Computed properties of Sc2RuN2O2 (P-6m2)

This crystal was built from Y2MoN2O2 (P-6m2; itself a randomly generated crystal) by replacing Y by Sc, then replacing Mo by Ru.

PBEsol: plane-wave DFT (VASP), gave the structure
MACE-MPA-0: machine-learned potential, relaxed for itself

Computing times, on virtual CPUs of a shared Intel Xeon server
Method | k-points | One run
PBEsol (VASP) | 13×13×4 | 1.7 min on 1 CPU
LAK (VASP) | 13×13×4 | 5 min on 1 CPU
HSE06 (VASP) | 7×7×2 | 5 min on 12 CPUs
MACE-MPA-0 | n/a | under 1 s on 1 CPU
One run is the wall time to compute the 7-atom cell from scratch, at fixed geometry with those k-points, plus any analysis of its bands, orbitals and charges, which differs between methods.

A machine-learned potential finds that this structure, once disturbed, distorts and gains at least 164 meV per atom.

data_Sc2RuN2O2
_symmetry_space_group_name_H-M 'P-6m2'
_symmetry_Int_Tables_number 187
_cell_length_a 3.182
_cell_length_b 3.182
_cell_length_c 9.226
_cell_angle_alpha 90
_cell_angle_beta 90
_cell_angle_gamma 120
loop_
_atom_site_label
_atom_site_fract_x
_atom_site_fract_y
_atom_site_fract_z
N1 0.6667 0.3333 0
N2 0.3333 0.6667 0.5
O1 0.6667 0.3333 0.2723
Sc1 0 0 0.1551
Ru1 0.6667 0.3333 0.5

Sc has 3 N at 2.33 and 3 O at 2.13 Å; Ru has 3 N at 1.84 and 2 O at 2.10 Å.

At 0 K, MACE-MPA-0 finds it unstable, with imaginary vibration at the zone centre (down to 110i cm⁻¹).

Property | PBEsol | MACE-MPA-0
Formation energy (eV/atom) | −1.656 | n/a
Volume per atom (Å³) | 11.56 | 11.89

It has no band gap in PBEsol.